Relaxed structures: Ce(001) on Ti2N(111) (anti-rutile structure)

The metal film is strained to fit the substrate, and the learned potential PET-MAD placed it. DFT then relaxed the substrate's upper half and the film's two nearest planes, with the rest of the film rigid.

The strained film alone (24 Ce atoms), relaxed in r2SCAN+rVV10:
24
Lattice="-4.199 5.5568 0 -7.3538 -5.5568 0 0 0 27.84" pbc="T T F"
Ce -5.697 -2.536 15.221
Ce -7.805 0.242 15.196
Ce -8.534 -3.298 15.494
Ce -10.627 -0.51 15.495
Ce -4.196 -0.015 15.492
Ce -6.297 2.758 15.504
Ce -6.167 -4.414 17.545
Ce -3.768 -2.606 17.544
Ce -8.267 -1.628 17.525
Ce -5.865 0.181 17.527
Ce -1.804 -0.057 17.585
Ce -3.899 2.724 17.589
Ce -8.708 -3.643 19.821
Ce -6.257 -1.79 19.821
Ce -10.808 -0.864 19.821
Ce -3.806 0.062 19.821
Ce -8.356 0.988 19.821
Ce -5.905 2.84 19.821
Ce -6.433 -4.106 22.131
Ce -3.982 -2.253 22.131
Ce -8.532 -1.327 22.131
Ce -1.53 -0.401 22.131
Ce -6.081 0.525 22.131
Ce -3.63 2.377 22.131

The substrate's slab alone (16 N and 32 Ti atoms), relaxed in r2SCAN+rVV10:
48
Lattice="-4.199 5.5568 0 -7.3538 -5.5568 0 0 0 27.84" pbc="T T F"
N -6.029 -4.554 5.5
N -4.451 1.003 5.5
Ti -8.602 2.21 5.557
Ti -2.825 2.21 5.557
Ti -7.257 -2.943 5.78
Ti -9.037 -0.633 5.756
Ti -3.261 -0.633 5.756
Ti -5.68 2.614 5.78
Ti -6.088 -0.209 5.913
Ti -0.312 -0.209 5.913
N -8.931 -2.378 6.795
N -3.154 -2.378 6.795
Ti -5.968 -4.508 7.737
Ti -4.391 1.049 7.737
Ti -4.805 -1.84 7.915
N -6.059 -0.206 7.95
N -0.282 -0.206 7.95
Ti -7.281 1.461 7.94
Ti -1.505 1.461 7.94
Ti -3.228 3.717 7.915
Ti -7.709 -1.424 8.15
Ti -1.933 -1.424 8.15
N -4.732 -3.576 9.091
N -3.155 1.981 9.091
Ti -5.932 -0.208 10.008
Ti -4.355 5.349 10.008
Ti -6.436 -3.069 10.158
N -7.612 -1.383 10.23
N -1.836 -1.383 10.23
Ti -4.859 2.487 10.158
Ti -8.819 0.312 10.333
Ti -3.042 0.312 10.333
Ti -9.333 -2.542 10.402
Ti -3.557 -2.542 10.402
N -6.438 -4.685 11.377
N -4.86 0.871 11.377
Ti -8.252 -4.269 12.313
Ti -7.542 -1.461 12.278
Ti -6.674 1.288 12.313
Ti -5.964 4.096 12.278
Ti -10.24 -0.776 12.496
Ti -4.463 -0.776 12.496
Ti -5.19 -3.609 12.594
N -9.253 -2.527 12.611
N -3.477 -2.527 12.611
Ti -3.613 1.948 12.594
N -8.409 0.239 12.673
N -2.633 0.239 12.673

The strained film alone (24 Ce atoms), relaxed in r2SCAN+rVV10:
24
Lattice="-4.199 5.5568 0 -7.3538 -5.5568 0 0 0 27.84" pbc="T T F"
Ce -8.403 -3.508 15.049
Ce -5.936 -1.672 15.07
Ce -10.491 -0.746 15.051
Ce -3.504 0.197 15.077
Ce -8.05 1.125 15.07
Ce -5.59 2.958 15.079
Ce -7.846 -1.696 17.213
Ce -9.953 1.075 17.208
Ce -2.926 1.995 17.23
Ce -7.494 2.939 17.249
Ce -5.027 4.775 17.207
Ce -5.404 0.154 17.252
Ce -8.211 -3.775 19.516
Ce -5.76 -1.922 19.516
Ce -10.31 -0.996 19.516
Ce -3.308 -0.07 19.516
Ce -7.859 0.856 19.516
Ce -5.408 2.708 19.516
Ce -5.935 -4.238 21.827
Ce -3.484 -2.385 21.827
Ce -8.035 -1.459 21.827
Ce -1.033 -0.533 21.827
Ce -5.584 0.393 21.827
Ce -3.132 2.245 21.827
